Relaxed surfaces of NiCu3 (Pm-3m)

Miller indices refer to the conventional cell with roughly a = 3.6 Å. A slab's termination, or an adsorbate's site, needn't be the most stable one. Unless it was free, the lattice is the bulk crystal's, which may come from another functional.

A (111) slab with H added as an adsorbate (Cu12HNi4), relaxed in RPBE with the first 8 atoms held:
17
Lattice="5.1419 0 0 2.571 4.453 0 0 0 20.4375" pbc="T T F"
Cu 3.858 2.228 5.826
Cu 6.426 2.228 5.826
Cu 5.142 4.451 5.826
Ni 0 0 5.902
Cu 1.292 0.746 7.93
Cu 3.85 0.746 7.93
Cu 2.571 2.961 7.93
Ni 5.142 2.969 7.905
Cu 5.142 1.5 9.992
Cu 3.866 3.719 10.025
Cu 6.417 3.719 10.025
Ni 2.571 1.512 10.053
Cu 2.571 0.036 12.123
Ni 5.142 0.033 12.075
Cu 3.855 2.258 12.149
Cu 6.429 2.258 12.149
H 5.142 1.38 13.008

A (111) slab with H added as an adsorbate (Cu12HNi4), relaxed in RPBE with the first 8 atoms held:
17
Lattice="5.1419 0 0 2.571 4.453 0 0 0 20.4375" pbc="T T F"
Cu 3.858 2.228 5.826
Cu 6.426 2.228 5.826
Cu 5.142 4.451 5.826
Ni 0 0 5.902
Cu 1.292 0.746 7.93
Cu 3.85 0.746 7.93
Cu 2.571 2.961 7.93
Ni 5.142 2.969 7.905
Ni 2.586 1.493 10.033
Cu 5.145 1.493 10.006
Cu 3.865 3.709 10.006
Cu 6.416 3.704 10.049
Ni 0.007 0.004 12.077
Cu 3.867 2.232 12.105
Cu 2.582 0.007 12.16
Cu 1.297 2.232 12.16
H 1.151 0.664 13.015

A (111) slab with H added as an adsorbate (Cu12HNi4), relaxed in RPBE with the first 8 atoms held:
17
Lattice="5.1419 0 0 2.571 4.453 0 0 0 20.4375" pbc="T T F"
Cu 3.858 2.228 5.826
Cu 6.426 2.228 5.826
Cu 5.142 4.451 5.826
Ni 0 0 5.902
Cu 1.292 0.746 7.93
Cu 3.85 0.746 7.93
Cu 2.571 2.961 7.93
Ni 5.142 2.969 7.905
Cu 5.142 1.494 10.001
Cu 3.865 3.706 10.001
Cu 6.419 3.706 10.001
Ni 2.571 1.484 10.109
Ni 0 0 11.995
Cu 3.86 2.229 12.162
Cu 6.423 2.229 12.162
Cu 5.142 4.448 12.162
H 5.142 2.969 13.089

A (111) slab with H added as an adsorbate (Cu12HNi4), relaxed in RPBE with the first 8 atoms held:
17
Lattice="5.1419 0 0 2.571 4.453 0 0 0 20.4375" pbc="T T F"
Cu 3.858 2.228 5.826
Cu 6.426 2.228 5.826
Cu 5.142 4.451 5.826
Ni 0 0 5.902
Cu 1.292 0.746 7.93
Cu 3.85 0.746 7.93
Cu 2.571 2.961 7.93
Ni 5.142 2.969 7.905
Cu 5.142 1.497 10.018
Cu 3.867 3.705 10.018
Cu 6.417 3.705 10.018
Ni 2.571 1.484 10.064
Ni 0 0 12.059
Cu 2.571 0.001 12.167
Cu 1.287 2.226 12.167
Cu 3.855 2.226 12.167
H 0 0 13.54
